Relaxed structures: Pm-3m LiTl(110) on P4/mmm CoPt(001)

4 cells of LiTl(110) on 9 of CoPt(001), with [1-1-2] along [100]; the film is strained by +1.2% and −4.6% in the plane and +1.2% along its normal. The learned potential PET-MAD placed the film on the substrate, for up to three pairs of terminations. DFT then relaxed up to 6 Å on each side of the interface, with the rest of the substrate held and the rest of the film rigid, and the same atoms of each slab alone.

The interface (36 Co, 20 Li, 36 Pt and 20 Tl atoms), relaxed in r2SCAN+rVV10:
112
Lattice="-8.0157 0 0 -2.6719 -8.0157 0 0 0 38.4" pbc="T T F"
Pt -9.352 -6.68 6.836
Pt -6.68 -6.68 6.836
Pt -4.008 -6.68 6.836
Pt -6.68 -4.008 6.836
Pt -4.008 -4.008 6.836
Pt -1.336 -4.008 6.836
Pt -6.68 -1.336 6.836
Pt -4.008 -1.336 6.836
Pt -1.336 -1.336 6.836
Co -8.016 -5.344 8.691
Co -5.344 -5.344 8.691
Co -2.672 -5.344 8.691
Co -8.016 -2.672 8.691
Co -5.344 -2.672 8.691
Co -2.672 -2.672 8.691
Co -5.344 0 8.691
Co -2.672 0 8.691
Co 0 0 8.691
Pt -9.352 -6.68 10.547
Pt -6.68 -6.68 10.547
Pt -4.008 -6.68 10.547
Pt -6.68 -4.008 10.547
Pt -4.008 -4.008 10.547
Pt -1.336 -4.008 10.547
Pt -6.68 -1.336 10.547
Pt -4.008 -1.336 10.547
Pt -1.336 -1.336 10.547
Co -8.016 -5.344 12.403
Co -5.344 -5.344 12.403
Co -2.672 -5.344 12.403
Co -8.016 -2.672 12.403
Co -5.344 -2.672 12.403
Co -2.672 -2.672 12.403
Co -5.344 0 12.403
Co -2.672 0 12.403
Co 0 0 12.403
Pt -9.352 -6.68 14.258
Pt -6.68 -6.68 14.258
Pt -4.008 -6.68 14.258
Pt -6.68 -4.008 14.258
Pt -4.008 -4.008 14.258
Pt -1.336 -4.008 14.258
Pt -6.68 -1.336 14.258
Pt -4.008 -1.336 14.258
Pt -1.336 -1.336 14.258
Co -5.331 -8.005 16.099
Co -8.033 -5.345 16.097
Co -5.327 -5.343 16.097
Co -2.672 -5.345 16.108
Co -8.03 -2.683 16.098
Co -5.334 -2.671 16.09
Co -2.662 -2.672 16.103
Co -5.351 -0.001 16.09
Co -0.01 0 16.103
Pt -6.686 -6.667 17.94
Pt -6.674 -4.02 17.94
Pt -6.685 -1.357 17.943
Pt -4.001 -1.315 17.946
Pt -9.361 -6.705 17.955
Pt -4.008 -6.663 17.995
Pt -9.352 -4.026 17.994
Pt -3.998 -3.984 17.954
Pt -1.336 -1.337 17.951
Co -5.381 -7.938 19.77
Co -8.021 -5.375 19.762
Co -5.34 -5.307 19.762
Co -2.671 -5.346 19.807
Co -7.976 -2.75 19.766
Co -5.376 -2.616 19.75
Co -2.671 -2.62 19.778
Co -8.016 -0.056 19.778
Co -5.312 -0.054 19.751
Tl -9.339 -7.022 21.847
Li -4.099 -6.569 21.789
Li -9.25 -4.133 21.792
Tl -4.024 -3.688 21.841
Tl -1.334 -1.343 21.797
Li -6.616 -1.976 21.907
Li -4.074 -0.736 21.898
Tl -6.677 -5.38 22.06
Li -2.689 -2.409 24.188
Li -7.991 -0.293 24.193
Tl -5.352 -7.434 24.339
Tl -2.67 -5.357 24.298
Li -5.333 -4.369 24.347
Tl -8.002 -3.289 24.342
Li -8.024 -6.353 24.354
Tl -5.341 -1.355 24.427
Tl -9.348 -7.365 26.787
Li -4.004 -6.363 26.787
Tl -6.676 -5.361 26.787
Li -9.348 -4.359 26.787
Tl -4.004 -3.357 26.787
Li -6.676 -2.356 26.787
Tl -1.332 -1.353 26.787
Li -4.004 -0.351 26.787
Li -8.018 -6.361 29.111
Li -5.346 -4.357 29.111
Li -2.674 -2.353 29.111
Li -8.018 -0.349 29.111
Tl -5.343 -7.368 29.305
Tl -2.671 -5.364 29.305
Tl -8.014 -3.36 29.305
Tl -5.343 -1.356 29.305
Tl -9.348 -7.369 31.605
Tl -6.676 -5.365 31.605
Tl -4.005 -3.361 31.605
Tl -1.333 -1.357 31.605
Li -4.006 -6.366 31.708
Li -9.35 -4.362 31.708
Li -6.678 -2.358 31.708
Li -4.006 -0.354 31.708

The strained slab of Pm-3m LiTl(110) alone (20 Li and 20 Tl atoms), relaxed in r2SCAN+rVV10:
40
Lattice="-8.0157 0 0 -2.6719 -8.0157 0 0 0 23.04" pbc="T T F"
Tl -9.338 -7.375 6.567
Li -3.994 -6.373 6.598
Tl -6.667 -5.371 6.57
Li -9.339 -4.369 6.592
Tl -3.995 -3.367 6.569
Li -6.667 -2.366 6.589
Tl -1.322 -1.363 6.573
Li -3.993 -0.361 6.59
Tl -5.333 -1.361 9.05
Tl -5.334 -7.373 9.053
Li -8.005 -6.37 9.117
Tl -2.66 -5.367 9.052
Li -5.332 -4.367 9.117
Tl -8.004 -3.363 9.052
Li -2.661 -2.362 9.118
Li -8.004 -0.356 9.117
Tl -9.342 -7.367 11.535
Li -3.998 -6.365 11.535
Tl -6.67 -5.363 11.535
Li -9.342 -4.361 11.535
Tl -3.998 -3.359 11.535
Li -6.67 -2.357 11.535
Tl -1.326 -1.355 11.535
Li -3.998 -0.353 11.535
Li -8.012 -6.363 13.86
Li -5.34 -4.359 13.86
Li -2.669 -2.355 13.86
Li -8.012 -0.351 13.86
Tl -5.337 -7.37 14.053
Tl -2.665 -5.366 14.053
Tl -8.009 -3.362 14.053
Tl -5.337 -1.358 14.053
Tl -9.343 -7.371 16.353
Tl -6.671 -5.367 16.353
Tl -3.999 -3.363 16.353
Tl -1.327 -1.359 16.353
Li -4 -6.368 16.456
Li -9.344 -4.364 16.456
Li -6.672 -2.36 16.456
Li -4 -0.356 16.456

The interface (36 Co, 20 Li, 36 Pt and 20 Tl atoms), relaxed in r2SCAN+rVV10:
112
Lattice="-8.0157 0 0 -2.6719 -8.0157 0 0 0 38.4" pbc="T T F"
Co -8.016 -5.344 6.729
Co -5.344 -5.344 6.729
Co -2.672 -5.344 6.729
Co -8.016 -2.672 6.729
Co -5.344 -2.672 6.729
Co -2.672 -2.672 6.729
Co -5.344 0 6.729
Co -2.672 0 6.729
Co 0 0 6.729
Pt -9.352 -6.68 8.585
Pt -6.68 -6.68 8.585
Pt -4.008 -6.68 8.585
Pt -6.68 -4.008 8.585
Pt -4.008 -4.008 8.585
Pt -1.336 -4.008 8.585
Pt -6.68 -1.336 8.585
Pt -4.008 -1.336 8.585
Pt -1.336 -1.336 8.585
Co -8.016 -5.344 10.44
Co -5.344 -5.344 10.44
Co -2.672 -5.344 10.44
Co -8.016 -2.672 10.44
Co -5.344 -2.672 10.44
Co -2.672 -2.672 10.44
Co -5.344 0 10.44
Co -2.672 0 10.44
Co 0 0 10.44
Pt -9.352 -6.68 12.296
Pt -6.68 -6.68 12.296
Pt -4.008 -6.68 12.296
Pt -6.68 -4.008 12.296
Pt -4.008 -4.008 12.296
Pt -1.336 -4.008 12.296
Pt -6.68 -1.336 12.296
Pt -4.008 -1.336 12.296
Pt -1.336 -1.336 12.296
Co -8.016 -5.344 14.151
Co -5.344 -5.344 14.151
Co -2.672 -5.344 14.151
Co -8.016 -2.672 14.151
Co -5.344 -2.672 14.151
Co -2.672 -2.672 14.151
Co -5.344 0 14.151
Co -2.672 0 14.151
Co 0 0 14.151
Pt -9.352 -6.679 15.989
Pt -6.68 -6.684 16.004
Pt -4.008 -6.676 16.003
Pt -6.68 -4.013 15.997
Pt -4.006 -4.007 16.003
Pt -1.334 -4.004 16.007
Pt -6.682 -1.339 16.006
Pt -4.01 -1.337 16.002
Pt -1.336 -1.331 15.997
Co -10.665 -8.001 17.876
Co -8.051 -8 17.864
Co -5.336 -8.011 17.861
Co -8.037 -5.36 17.877
Co -2.638 -5.363 17.861
Co -5.356 -5.349 17.859
Co -8.013 -2.67 17.865
Co -5.362 -2.674 17.858
Co -2.657 -2.664 17.857
Pt -6.688 -6.697 19.646
Pt -4.002 -6.664 19.642
Pt -4.012 -3.991 19.611
Pt -4.003 -1.358 19.62
Pt -9.355 -6.677 19.727
Pt -9.342 -3.984 19.675
Pt -6.662 -4.043 19.66
Pt -6.689 -1.356 19.683
Pt -1.354 -1.299 19.657
Li -2.777 -7.905 21.588
Li -7.927 -5.426 21.58
Li -5.266 -3.244 21.709
Li -2.735 -1.973 21.758
Tl -2.696 -4.973 21.896
Tl -8.018 -2.662 21.852
Tl -5.317 -0.304 21.883
Tl -5.344 -6.618 22.082
Tl -9.348 -6.655 24.32
Tl -6.664 -4.601 24.324
Li -1.345 -3.681 24.264
Li -6.663 -1.608 24.253
Tl -1.345 -0.684 24.328
Li -6.683 -7.659 24.387
Li -3.994 -5.651 24.398
Tl -4.007 -2.647 24.372
Li -2.67 -7.651 26.796
Tl -5.342 -6.649 26.796
Li -8.014 -5.647 26.796
Tl -2.67 -4.645 26.796
Li -5.342 -3.643 26.796
Tl -8.014 -2.641 26.796
Li -2.67 -1.639 26.796
Tl -5.342 -0.637 26.796
Li -6.684 -7.649 29.12
Li -4.012 -5.645 29.12
Li -1.34 -3.641 29.12
Li -6.684 -1.637 29.12
Tl -9.353 -6.652 29.313
Tl -6.681 -4.648 29.313
Tl -4.009 -2.644 29.313
Tl -1.337 -0.64 29.313
Tl -5.343 -6.653 31.613
Tl -2.671 -4.649 31.613
Tl -8.014 -2.645 31.613
Tl -5.343 -0.641 31.613
Li -2.672 -7.654 31.716
Li -8.016 -5.65 31.716
Li -5.344 -3.646 31.716
Li -2.672 -1.642 31.716
